Relaxed structures: Fd-3m Si(111) on R-3m RbHoO2(10-14)

4 cells of Si(111) on 2 of RbHoO2(10-14), with [1-21] along [1-210]; the film is strained by +3.6% and −1.1% in the plane and −0.5% along its normal. The learned potential PET-MAD placed the film on the substrate, for up to three pairs of terminations. DFT then relaxed up to 6 Å on each side of the interface, with the rest of the substrate held and the rest of the film rigid, and the same atoms of each slab alone.

The interface (H4Ho16O32Rb16Si64), relaxed in r2SCAN+rVV10:
132
Lattice="6.891 0 0 0 7.5995 0 0 0 60.48" pbc="T T F"
Rb 1.731 4.194 7.58
Rb 5.176 4.194 7.58
O 3.442 6.556 7.875
O 6.887 6.556 7.875
Ho 1.721 0.349 8.141
Ho 5.166 0.349 8.141
O 3.443 1.918 8.248
O 6.889 1.918 8.248
O 1.721 0.527 10.32
O 5.167 0.527 10.32
Ho 3.444 2.07 10.527
Ho 6.89 2.07 10.527
Rb 0.003 5.758 10.529
Rb 3.448 5.758 10.529
O 1.721 3.526 10.812
O 5.167 3.526 10.812
O 0 2.098 12.869
O 3.446 2.098 12.869
Ho 1.723 3.588 13.121
Ho 5.168 3.588 13.121
Rb 1.723 7.388 13.121
Rb 5.168 7.388 13.121
O 0 5.078 13.373
O 3.446 5.078 13.373
O 1.723 3.661 15.411
O 5.168 3.661 15.411
Rb 0 1.351 15.663
Rb 3.446 1.351 15.663
Ho 0 5.151 15.663
Ho 3.446 5.151 15.663
O 1.723 6.641 15.915
O 5.168 6.641 15.915
O 0 5.223 17.954
O 3.446 5.223 17.954
Rb 1.723 2.913 18.206
Rb 5.168 2.913 18.206
Ho 1.723 6.713 18.206
Ho 5.168 6.713 18.206
O 0 0.603 18.458
O 3.446 0.603 18.458
O 1.723 6.785 20.496
O 5.168 6.785 20.496
Ho 0 0.675 20.748
Ho 3.446 0.675 20.748
Rb 0 4.475 20.748
Rb 3.446 4.475 20.748
O 1.723 2.165 21
O 5.168 2.165 21
O 3.451 0.752 23.032
O 6.888 0.752 23.03
Ho 1.722 2.207 23.267
Ho 5.171 2.233 23.32
Rb 1.72 6.059 23.313
Rb 5.172 6.125 23.384
O 3.458 3.74 23.618
O 6.884 3.735 23.619
O 1.729 2.241 25.485
O 5.169 2.373 25.52
Ho 3.345 3.697 25.837
O 1.723 5.178 25.817
Ho 0.108 3.689 25.852
Rb 0.013 0.047 26.243
Rb 3.4 0.068 26.18
O 5.153 5.021 26.914
Si 5.124 5.092 28.59
Si 1.676 3.234 28.653
Si 5.15 1.371 28.904
Si 1.692 7.022 29.213
Si 3.913 3.255 29.523
Si 0.49 5.059 29.523
Si 4.02 7.016 29.531
Si 0.524 1.403 29.569
Si 0.488 1.31 31.939
Si 3.932 3.253 31.889
Si 0.46 5.118 31.897
Si 3.929 7.017 31.913
Si 2.77 1.338 32.655
Si 6.189 3.218 32.673
Si 2.733 5.13 32.668
Si 6.197 7.014 32.674
Si 2.757 1.325 35.027
Si 6.202 3.225 35.027
Si 2.757 5.125 35.027
Si 6.202 7.025 35.027
Si 5.03 1.325 35.793
Si 1.585 3.225 35.793
Si 5.03 5.124 35.793
Si 1.585 7.024 35.793
Si 5.054 1.325 38.147
Si 1.608 3.225 38.147
Si 5.054 5.125 38.147
Si 1.608 7.025 38.147
Si 0.436 1.325 38.912
Si 3.881 3.225 38.912
Si 0.436 5.124 38.912
Si 3.881 7.024 38.912
Si 0.46 1.325 41.267
Si 3.905 3.225 41.267
Si 0.46 5.125 41.267
Si 3.905 7.025 41.267
Si 2.733 1.325 42.032
Si 6.178 3.225 42.032
Si 2.733 5.124 42.032
Si 6.178 7.024 42.032
Si 2.757 1.325 44.387
Si 6.202 3.225 44.387
Si 2.757 5.125 44.387
Si 6.202 7.025 44.387
Si 5.03 1.325 45.152
Si 1.585 3.225 45.152
Si 5.03 5.124 45.152
Si 1.585 7.024 45.152
Si 5.021 1.327 47.502
Si 1.576 3.227 47.502
Si 5.021 5.127 47.502
Si 1.576 7.027 47.502
Si 0.399 1.328 48.264
Si 3.844 3.228 48.264
Si 0.399 5.127 48.264
Si 3.844 7.027 48.264
Si 0.399 1.333 50.615
Si 3.844 3.232 50.615
Si 0.399 5.132 50.615
Si 3.844 7.032 50.615
Si 2.667 1.333 51.349
Si 6.112 3.233 51.349
Si 2.667 5.133 51.349
Si 6.112 7.032 51.349
H 2.66 1.335 52.845
H 6.106 3.234 52.845
H 2.66 5.134 52.845
H 6.106 7.034 52.845

The strained slab of Fd-3m Si(111) alone (H4Si64), relaxed in r2SCAN+rVV10:
68
Lattice="6.891 0 0 0 7.5995 0 0 0 38.4" pbc="T T F"
Si 5.126 1.362 7.243
Si 1.681 3.262 7.243
Si 5.126 5.162 7.243
Si 1.681 7.062 7.243
Si 0.5 1.363 7.851
Si 3.945 3.263 7.851
Si 0.5 5.162 7.851
Si 3.945 7.062 7.851
Si 0.482 1.358 10.238
Si 3.928 3.258 10.238
Si 0.482 5.158 10.238
Si 3.928 7.058 10.238
Si 2.749 1.358 10.981
Si 6.194 3.258 10.981
Si 2.749 5.158 10.981
Si 6.194 7.058 10.981
Si 2.749 1.36 13.34
Si 6.195 3.26 13.34
Si 2.749 5.16 13.34
Si 6.195 7.06 13.34
Si 5.022 1.36 14.105
Si 1.577 3.26 14.105
Si 5.022 5.16 14.105
Si 1.577 7.06 14.105
Si 5.046 1.36 16.46
Si 1.601 3.26 16.46
Si 5.046 5.16 16.46
Si 1.601 7.06 16.46
Si 0.428 1.36 17.225
Si 3.874 3.26 17.225
Si 0.428 5.16 17.225
Si 3.874 7.06 17.225
Si 0.452 1.36 19.579
Si 3.898 3.26 19.579
Si 0.452 5.16 19.579
Si 3.898 7.06 19.579
Si 2.725 1.36 20.345
Si 6.171 3.26 20.345
Si 2.725 5.16 20.345
Si 6.171 7.06 20.345
Si 2.749 1.36 22.699
Si 6.195 3.26 22.699
Si 2.749 5.16 22.699
Si 6.195 7.06 22.699
Si 5.022 1.36 23.465
Si 1.577 3.26 23.465
Si 5.022 5.16 23.465
Si 1.577 7.06 23.465
Si 5.014 1.362 25.814
Si 1.568 3.262 25.814
Si 5.014 5.162 25.814
Si 1.568 7.062 25.814
Si 0.391 1.363 26.576
Si 3.837 3.263 26.576
Si 0.391 5.163 26.576
Si 3.837 7.063 26.576
Si 0.391 1.368 28.928
Si 3.837 3.268 28.928
Si 0.391 5.168 28.928
Si 3.837 7.068 28.928
Si 2.659 1.368 29.662
Si 6.105 3.268 29.662
Si 2.659 5.168 29.662
Si 6.105 7.068 29.662
H 2.653 1.37 31.157
H 6.098 3.27 31.157
H 2.653 5.17 31.157
H 6.098 7.069 31.157
